Relaxed structures from a DFT study of Rh substituting for Al at the Σ5 (310)[001] symmetric tilt grain boundary in CsCl-type RhAl

They can include metastable forms and reference structures, such as a clean host or a free molecule. Learned potentials proposed many of the starting structures, and made any amorphous part.

A periodic cell (78 Al and 78 Rh atoms), relaxed in r2SCAN with the first 24 atoms held:
156
Lattice="8.9356 0 0 0 9.419 0 0 0 25.4271" pbc="T T T"
Rh 0 4.357 0
Rh 2.979 4.357 0
Rh 5.957 4.357 0
Al 1.489 8.92 0
Al 4.468 8.92 0
Al 7.446 8.92 0
Rh 0 1.324 1.293
Rh 2.979 1.324 1.293
Rh 5.957 1.324 1.293
Al 1.489 6.071 1.302
Al 4.468 6.071 1.302
Al 7.446 6.071 1.302
Al 1.489 3.238 1.938
Al 4.468 3.238 1.938
Al 7.446 3.238 1.938
Al 1.489 3.238 23.49
Al 4.468 3.238 23.49
Al 7.446 3.238 23.49
Rh 0 1.324 24.134
Rh 2.979 1.324 24.134
Rh 5.957 1.324 24.134
Al 1.489 6.071 24.125
Al 4.468 6.071 24.125
Al 7.446 6.071 24.125
Rh 2.967 7.959 2.069
Rh 5.946 7.959 2.069
Rh 8.924 7.96 2.073
Al 1.474 0.443 3.05
Al 4.453 0.442 3.05
Rh 2.966 5.099 3.049
Rh 8.922 5.101 3.047
Al 7.432 0.443 3.05
Rh 5.942 5.098 3.051
Rh 2.955 2.344 4.01
Rh 5.93 2.344 4.013
Rh 8.91 2.342 3.997
Al 1.466 7.054 3.96
Al 4.444 7.055 3.958
Al 7.419 7.053 3.962
Al 1.459 4.189 4.934
Al 4.435 4.191 4.945
Al 7.414 4.192 4.937
Rh 2.947 8.928 4.939
Rh 5.925 8.929 4.943
Rh 8.904 8.929 4.941
Rh 2.943 6.101 5.84
Rh 5.909 6.103 5.846
Rh 8.897 6.105 5.832
Al 1.449 1.407 5.867
Al 4.427 1.405 5.869
Al 7.408 1.406 5.866
Rh 2.932 3.28 6.831
Rh 5.903 3.285 6.843
Rh 8.889 3.274 6.787
Al 1.45 7.994 6.817
Al 4.414 7.997 6.818
Al 7.4 7.993 6.821
Rh 2.927 0.469 7.748
Rh 8.886 0.464 7.741
Al 1.447 5.191 7.717
Al 7.374 5.195 7.721
Rh 5.9 0.466 7.754
Al 4.396 5.177 7.779
Rh 8.886 7.057 8.639
Al 7.386 2.329 8.724
Rh 2.926 7.056 8.669
Rh 5.88 7.065 8.662
Al 1.425 2.343 8.778
Al 4.402 2.331 8.757
Rh 8.841 4.277 9.47
Rh 2.881 4.25 9.625
Rh 5.876 4.279 9.658
Al 1.432 8.952 9.66
Al 4.388 8.985 9.687
Al 7.388 8.961 9.66
Rh 8.852 1.383 10.601
Al 1.506 6.064 10.637
Al 7.34 6.171 10.556
Rh 2.898 1.43 10.654
Rh 5.886 1.459 10.66
Al 4.421 6.147 10.753
Al 4.302 3.377 11.431
Al 7.45 3.364 11.371
Rh 8.894 7.929 11.38
Rh 2.913 8.036 11.428
Rh 5.906 8.067 11.424
Rh 1.031 3.549 11.795
Al 1.462 0.525 12.667
Al 4.457 0.506 12.695
Al 7.495 0.451 12.683
Rh 6.153 5.144 12.741
Al 8.916 5.649 12.721
Rh 3.096 5.25 12.844
Al 1.63 3.405 14.015
Al 4.562 3.417 14.009
Al 7.572 3.408 13.989
Rh 0.073 8.005 14.024
Rh 3.05 8.108 14.006
Rh 6.029 8.104 14.007
Rh 0.079 1.493 14.723
Al 4.546 6.209 14.705
Rh 3.07 1.475 14.796
Rh 6.036 1.488 14.762
Al 1.617 6.216 14.846
Al 7.45 6.216 14.858
Rh 0.072 4.318 15.837
Rh 3.057 4.316 15.818
Rh 6.033 4.316 15.796
Al 1.552 9.009 15.753
Al 4.54 9.003 15.765
Al 7.525 9.016 15.75
Al 1.542 2.37 16.683
Al 4.534 2.361 16.683
Al 7.515 2.368 16.672
Rh 0.06 7.093 16.781
Rh 3.049 7.099 16.778
Rh 6.006 7.099 16.774
Rh 0.054 0.501 17.666
Rh 3.029 0.497 17.679
Rh 6.013 0.499 17.672
Al 1.548 5.22 17.699
Al 4.528 5.224 17.685
Al 7.499 5.219 17.696
Rh 0.046 3.304 18.609
Rh 3.027 3.312 18.588
Rh 6.005 3.312 18.583
Al 1.538 8.023 18.613
Al 4.514 8.028 18.622
Al 7.491 8.023 18.612
Al 1.527 1.43 19.562
Al 4.506 1.429 19.558
Al 7.486 1.43 19.559
Rh 0.039 6.126 19.587
Rh 3.019 6.126 19.589
Rh 5.995 6.126 19.587
Al 1.519 4.209 20.49
Al 4.498 4.21 20.485
Al 7.477 4.209 20.489
Rh 0.031 8.947 20.483
Rh 3.009 8.947 20.488
Rh 5.99 8.948 20.486
Rh 0.024 2.357 21.421
Rh 3.004 2.359 21.414
Rh 5.981 2.359 21.412
Al 1.513 7.067 21.469
Al 4.492 7.067 21.471
Al 7.471 7.067 21.469
Al 1.503 0.454 22.377
Al 4.482 0.453 22.377
Al 7.461 0.454 22.377
Rh 0.013 5.11 22.376
Rh 2.992 5.108 22.377
Rh 5.969 5.108 22.376
Rh 0.011 7.965 23.356
Rh 2.989 7.965 23.358
Rh 5.968 7.965 23.357

A slab (77 Al and 79 Rh atoms), relaxed in r2SCAN with the first 24 atoms held:
156
Lattice="8.9356 0 0 0 9.419 0 0 0 38.47" pbc="T T F"
Al 1.491 3.22 15.878
Al 4.47 3.22 15.878
Al 7.448 3.22 15.878
Rh 0.002 1.298 16.538
Rh 2.98 1.298 16.538
Rh 5.959 1.298 16.538
Al 1.491 6.065 16.52
Al 4.47 6.065 16.52
Al 7.448 6.065 16.52
Rh 0.002 4.334 17.822
Rh 2.98 4.334 17.822
Rh 5.959 4.334 17.822
Al 1.491 8.882 17.813
Al 4.47 8.882 17.813
Al 7.448 8.882 17.813
Rh 0.002 1.294 19.109
Rh 2.98 1.294 19.109
Rh 5.959 1.294 19.109
Al 1.491 6.041 19.126
Al 4.47 6.041 19.126
Al 7.448 6.041 19.126
Al 1.491 3.213 19.758
Al 4.47 3.213 19.758
Al 7.448 3.213 19.758
Al 1.45 3.179 6.549
Al 4.508 3.18 6.55
Rh 2.98 1.376 7.342
Rh 5.963 1.346 7.379
Rh 8.932 1.347 7.378
Al 1.475 8.911 8.132
Al 4.484 8.91 8.132
Rh 0.011 4.253 8.245
Rh 2.979 4.252 8.19
Rh 5.949 4.253 8.245
Al 7.449 8.887 8.171
Al 7.448 2.412 9.046
Al 1.477 2.375 9.12
Al 4.483 2.375 9.12
Rh 0.005 7.1 9.139
Rh 2.98 7.111 9.123
Rh 5.956 7.1 9.139
Al 1.487 5.214 9.981
Al 4.474 5.213 9.98
Al 7.448 5.222 10.009
Rh 2.981 0.487 10.089
Rh 5.965 0.481 10.108
Rh 8.932 0.482 10.108
Al 1.494 7.982 10.945
Al 4.467 7.981 10.945
Rh 2.981 3.305 11.003
Rh 5.966 3.301 11.021
Rh 8.932 3.301 11.022
Al 7.449 7.978 10.954
Al 1.488 1.411 11.943
Al 4.472 1.411 11.943
Al 7.448 1.414 11.945
Rh 0.003 6.096 11.981
Rh 2.98 6.093 11.971
Rh 5.958 6.096 11.981
Al 1.492 4.201 12.869
Al 4.469 4.201 12.869
Al 7.448 4.201 12.877
Rh 0.002 8.92 12.866
Rh 2.98 8.922 12.864
Rh 5.957 8.92 12.867
Rh 0.003 2.344 13.824
Rh 2.98 2.341 13.819
Rh 5.957 2.343 13.824
Al 1.494 7.046 13.834
Al 4.466 7.045 13.834
Al 7.448 7.046 13.836
Al 1.49 0.435 14.752
Al 4.47 0.435 14.753
Al 7.448 0.436 14.752
Rh 0.002 5.09 14.783
Rh 2.98 5.088 14.782
Rh 5.958 5.09 14.783
Rh 0.003 7.95 15.736
Rh 2.981 7.951 15.74
Rh 5.958 7.95 15.736
Rh 0 7.934 19.903
Rh 2.98 7.933 19.901
Rh 5.958 7.935 19.907
Al 1.49 0.419 20.873
Al 4.469 0.419 20.874
Al 7.448 0.42 20.875
Rh 0.001 5.078 20.886
Rh 2.98 5.078 20.885
Rh 5.958 5.079 20.886
Rh 0.001 2.321 21.836
Rh 2.98 2.321 21.836
Rh 5.958 2.322 21.836
Al 1.49 7.026 21.795
Al 4.47 7.027 21.797
Al 7.448 7.027 21.797
Al 1.491 4.175 22.77
Al 4.47 4.175 22.769
Al 7.447 4.175 22.77
Rh 0.002 8.905 22.778
Rh 2.98 8.905 22.777
Rh 5.958 8.91 22.786
Al 1.49 1.387 23.687
Al 4.468 1.388 23.69
Al 7.448 1.388 23.69
Rh 0.001 6.082 23.7
Rh 2.981 6.082 23.699
Rh 5.959 6.083 23.699
Rh 0.001 3.264 24.657
Rh 2.981 3.263 24.656
Rh 5.959 3.263 24.657
Al 1.49 7.97 24.651
Al 4.47 7.973 24.652
Al 7.447 7.973 24.653
Rh 0.002 0.451 25.582
Rh 2.978 0.451 25.581
Rh 5.958 0.457 25.593
Al 4.472 5.149 25.605
Al 7.444 5.149 25.606
Al 1.49 5.15 25.604
Rh 2.982 7.042 26.524
Rh 5.958 7.043 26.522
Rh 8.933 7.042 26.525
Al 1.49 2.335 26.553
Al 4.466 2.334 26.563
Al 7.451 2.334 26.563
Rh 2.983 4.203 27.458
Rh 5.958 4.204 27.463
Rh 8.934 4.203 27.458
Al 1.49 8.95 27.472
Al 4.47 8.957 27.48
Al 7.446 8.957 27.48
Rh 5.958 1.414 28.41
Al 1.49 6.113 28.422
Al 4.48 6.094 28.439
Al 7.436 6.093 28.439
Rh 0.019 1.434 28.457
Rh 2.963 1.434 28.456
Rh 2.99 8.029 29.282
Rh 5.958 8.008 29.289
Rh 8.927 8.029 29.283
Al 1.491 3.323 29.467
Al 4.421 3.3 29.501
Al 7.494 3.3 29.5
Rh 0.013 5.232 30.207
Rh 2.966 5.232 30.207
Al 1.491 0.421 30.316
Rh 5.958 5.194 30.258
Al 4.449 0.5 30.35
Al 7.468 0.5 30.351
Rh 5.959 2.303 31.113
Al 1.489 6.983 31.225
Al 4.475 6.988 31.221
Al 7.441 6.989 31.221
Rh 0.01 8.797 31.981
Rh 2.972 8.796 31.98
Rh 5.958 8.826 31.968

A slab (77 Al and 79 Rh atoms), relaxed in r2SCAN with the first 24 atoms held:
156
Lattice="8.9356 0 0 0 9.419 0 0 0 38.47" pbc="T T F"
Al 1.491 3.22 15.878
Al 4.47 3.22 15.878
Al 7.448 3.22 15.878
Rh 0.002 1.298 16.538
Rh 2.98 1.298 16.538
Rh 5.959 1.298 16.538
Al 1.491 6.065 16.52
Al 4.47 6.065 16.52
Al 7.448 6.065 16.52
Rh 0.002 4.334 17.822
Rh 2.98 4.334 17.822
Rh 5.959 4.334 17.822
Al 1.491 8.882 17.813
Al 4.47 8.882 17.813
Al 7.448 8.882 17.813
Rh 0.002 1.294 19.109
Rh 2.98 1.294 19.109
Rh 5.959 1.294 19.109
Al 1.491 6.041 19.126
Al 4.47 6.041 19.126
Al 7.448 6.041 19.126
Al 1.491 3.213 19.758
Al 4.47 3.213 19.758
Al 7.448 3.213 19.758
Al 1.492 3.186 6.507
Al 4.47 3.186 6.507
Al 7.449 3.186 6.507
Rh 0.002 1.376 7.342
Rh 2.98 1.376 7.342
Rh 5.959 1.376 7.342
Al 1.491 8.891 8.114
Al 4.469 8.891 8.114
Al 7.448 8.891 8.114
Rh 0.002 4.239 8.199
Rh 2.981 4.239 8.199
Rh 5.96 4.238 8.2
Al 1.491 2.375 9.122
Al 4.47 2.375 9.122
Al 7.448 2.375 9.122
Rh 0.001 7.111 9.134
Rh 2.979 7.111 9.134
Rh 5.958 7.111 9.134
Al 1.491 5.228 9.982
Al 4.469 5.228 9.983
Al 7.448 5.228 9.983
Rh 0.001 0.484 10.089
Rh 2.98 0.484 10.089
Rh 5.958 0.484 10.089
Al 1.491 7.982 10.946
Al 4.469 7.982 10.946
Al 7.448 7.982 10.946
Rh 0.002 3.311 11.01
Rh 2.981 3.311 11.01
Rh 5.959 3.311 11.01
Al 1.491 1.413 11.94
Al 4.469 1.413 11.94
Al 7.448 1.413 11.94
Rh 0.002 6.097 11.978
Rh 2.98 6.097 11.978
Rh 5.959 6.096 11.978
Al 1.491 4.204 12.872
Al 4.469 4.204 12.873
Al 7.448 4.204 12.873
Rh 0.001 8.923 12.861
Rh 2.98 8.923 12.861
Rh 5.958 8.923 12.862
Rh 0.001 2.344 13.82
Rh 2.98 2.344 13.82
Rh 5.958 2.344 13.82
Al 1.491 7.048 13.834
Al 4.469 7.048 13.834
Al 7.448 7.048 13.834
Al 1.491 0.437 14.751
Al 4.469 0.437 14.751
Al 7.448 0.437 14.751
Rh 0.002 5.091 14.782
Rh 2.98 5.091 14.783
Rh 5.959 5.09 14.783
Rh 0.002 7.951 15.735
Rh 2.98 7.951 15.735
Rh 5.959 7.951 15.735
Rh 0 7.934 19.904
Rh 2.981 7.934 19.903
Rh 5.958 7.934 19.901
Al 1.491 0.42 20.874
Al 4.469 0.42 20.874
Al 7.448 0.42 20.874
Rh 0.001 5.08 20.885
Rh 2.98 5.08 20.885
Rh 5.959 5.079 20.887
Rh 0.001 2.325 21.832
Rh 2.98 2.325 21.832
Rh 5.958 2.324 21.836
Al 1.491 7.026 21.798
Al 4.472 7.025 21.8
Al 7.446 7.025 21.8
Al 1.491 4.177 22.773
Al 4.469 4.178 22.774
Al 7.448 4.179 22.775
Rh 0 8.906 22.772
Rh 2.982 8.906 22.772
Rh 5.959 8.907 22.776
Al 1.49 1.39 23.688
Al 4.468 1.392 23.686
Al 7.449 1.393 23.686
Rh 0.001 6.084 23.701
Rh 2.981 6.084 23.701
Rh 5.958 6.081 23.709
Al 1.49 7.979 24.645
Al 4.471 7.974 24.65
Al 7.446 7.974 24.65
Rh 0 3.266 24.652
Rh 2.981 3.266 24.652
Rh 5.958 3.269 24.662
Rh 2.986 0.453 25.562
Rh 5.958 0.465 25.583
Rh 8.93 0.453 25.562
Al 1.49 5.149 25.613
Al 4.46 5.142 25.635
Al 7.457 5.142 25.635
Rh 5.958 7.049 26.525
Rh 0.003 7.053 26.518
Rh 2.978 7.053 26.517
Al 1.49 2.344 26.567
Al 4.472 2.345 26.565
Al 7.445 2.345 26.564
Rh 0.02 4.198 27.474
Rh 2.961 4.199 27.474
Rh 5.958 4.204 27.488
Al 1.49 8.965 27.459
Al 4.48 8.969 27.466
Al 7.436 8.968 27.466
Rh 3.006 1.402 28.384
Rh 8.911 1.401 28.384
Al 1.49 6.099 28.415
Al 4.454 6.108 28.433
Al 7.463 6.108 28.433
Rh 5.959 1.478 28.521
Rh 5.958 8.024 29.273
Rh 0.01 8.053 29.272
Rh 2.97 8.053 29.272
Al 4.33 3.332 29.489
Al 7.587 3.332 29.49
Rh 1.49 3.158 29.771
Rh 5.957 5.21 30.213
Rh 0.021 5.31 30.239
Rh 2.958 5.31 30.239
Al 4.456 0.448 30.29
Al 7.46 0.448 30.291
Al 1.49 0.68 30.369
Al 4.458 7.013 31.211
Al 7.458 7.014 31.211
Al 1.49 7.087 31.192
Rh 5.958 8.824 31.949
Rh 0.002 8.873 31.955
Rh 2.978 8.873 31.954

A slab (77 Al and 79 Rh atoms), relaxed in r2SCAN with the first 24 atoms held:
156
Lattice="8.9356 0 0 0 9.419 0 0 0 38.47" pbc="T T F"
Al 1.491 3.22 15.878
Al 4.47 3.22 15.878
Al 7.448 3.22 15.878
Rh 0.002 1.298 16.538
Rh 2.98 1.298 16.538
Rh 5.959 1.298 16.538
Al 1.491 6.065 16.52
Al 4.47 6.065 16.52
Al 7.448 6.065 16.52
Rh 0.002 4.334 17.822
Rh 2.98 4.334 17.822
Rh 5.959 4.334 17.822
Al 1.491 8.882 17.813
Al 4.47 8.882 17.813
Al 7.448 8.882 17.813
Rh 0.002 1.294 19.109
Rh 2.98 1.294 19.109
Rh 5.959 1.294 19.109
Al 1.491 6.041 19.126
Al 4.47 6.041 19.126
Al 7.448 6.041 19.126
Al 1.491 3.213 19.758
Al 4.47 3.213 19.758
Al 7.448 3.213 19.758
Al 1.492 3.184 6.507
Al 4.47 3.184 6.507
Al 7.449 3.184 6.507
Rh 0.002 1.374 7.342
Rh 2.981 1.374 7.342
Rh 5.959 1.374 7.342
Al 1.491 8.889 8.114
Al 4.47 8.889 8.114
Al 7.448 8.889 8.114
Rh 0.003 4.237 8.199
Rh 2.981 4.237 8.2
Rh 5.96 4.237 8.2
Al 1.491 2.373 9.122
Al 4.47 2.373 9.122
Al 7.448 2.373 9.122
Rh 0.001 7.109 9.134
Rh 2.979 7.109 9.134
Rh 5.958 7.109 9.134
Al 1.491 5.226 9.983
Al 4.47 5.226 9.983
Al 7.448 5.226 9.983
Rh 0.002 0.483 10.089
Rh 2.98 0.483 10.089
Rh 5.959 0.483 10.089
Al 1.491 7.981 10.946
Al 4.469 7.981 10.946
Al 7.448 7.981 10.946
Rh 0.002 3.31 11.01
Rh 2.981 3.31 11.01
Rh 5.959 3.31 11.01
Al 1.491 1.412 11.94
Al 4.469 1.412 11.94
Al 7.448 1.412 11.94
Rh 0.002 6.095 11.978
Rh 2.98 6.095 11.978
Rh 5.959 6.095 11.978
Al 1.491 4.203 12.873
Al 4.469 4.203 12.873
Al 7.448 4.203 12.873
Rh 0.001 8.922 12.862
Rh 2.98 8.922 12.862
Rh 5.958 8.922 12.862
Rh 0.001 2.343 13.82
Rh 2.98 2.343 13.82
Rh 5.958 2.344 13.82
Al 1.491 7.047 13.834
Al 4.47 7.047 13.834
Al 7.448 7.047 13.834
Al 1.491 0.436 14.751
Al 4.47 0.436 14.751
Al 7.448 0.436 14.751
Rh 0.002 5.09 14.783
Rh 2.98 5.09 14.783
Rh 5.959 5.09 14.783
Rh 0.002 7.95 15.736
Rh 2.981 7.951 15.736
Rh 5.959 7.951 15.735
Rh 0 7.935 19.903
Rh 2.98 7.935 19.903
Rh 5.958 7.934 19.902
Al 1.491 0.421 20.875
Al 4.47 0.422 20.875
Al 7.448 0.422 20.875
Rh 0.001 5.08 20.885
Rh 2.981 5.08 20.885
Rh 5.958 5.08 20.886
Rh 0.001 2.325 21.835
Rh 2.98 2.325 21.835
Rh 5.958 2.324 21.837
Al 1.491 7.03 21.796
Al 4.47 7.029 21.797
Al 7.447 7.029 21.797
Al 1.491 4.178 22.77
Al 4.47 4.178 22.773
Al 7.447 4.178 22.773
Rh 0.001 8.91 22.776
Rh 2.982 8.91 22.776
Rh 5.959 8.909 22.779
Al 1.491 1.391 23.69
Al 4.471 1.392 23.693
Al 7.447 1.392 23.693
Rh 0.002 6.088 23.696
Rh 2.98 6.088 23.696
Rh 5.959 6.087 23.7
Rh 0.002 3.268 24.652
Rh 2.981 3.268 24.652
Rh 5.959 3.267 24.662
Al 1.491 7.984 24.651
Al 4.469 7.978 24.652
Al 7.449 7.978 24.652
Rh 2.985 0.458 25.576
Rh 5.959 0.456 25.595
Rh 8.933 0.458 25.575
Al 1.491 5.157 25.601
Al 4.462 5.154 25.61
Al 7.456 5.154 25.611
Rh 5.959 7.05 26.522
Rh 0.004 7.055 26.517
Rh 2.978 7.055 26.516
Al 1.491 2.341 26.557
Al 4.483 2.337 26.571
Al 7.434 2.337 26.57
Rh 0.01 4.211 27.446
Rh 2.973 4.211 27.445
Rh 5.959 4.214 27.454
Al 1.491 8.97 27.503
Al 4.465 8.963 27.49
Al 7.452 8.962 27.49
Rh 2.998 1.436 28.4
Rh 8.919 1.435 28.399
Al 1.491 6.093 28.418
Al 4.453 6.124 28.425
Al 7.465 6.124 28.425
Rh 5.959 1.442 28.539
Rh 0.024 8.026 29.3
Rh 2.959 8.027 29.299
Rh 5.96 8.033 29.286
Al 4.45 3.304 29.436
Al 7.468 3.304 29.435
Al 1.491 3.135 29.699
Rh 0.011 5.166 30.183
Rh 2.971 5.167 30.183
Rh 5.958 5.188 30.182
Al 4.342 0.43 30.35
Al 7.578 0.431 30.351
Rh 1.49 0.666 30.512
Al 1.492 6.933 31.201
Al 4.482 6.925 31.198
Al 7.436 6.925 31.197
Rh 5.96 8.792 31.934
Rh 3.018 8.635 32.052
Rh 8.901 8.634 32.053
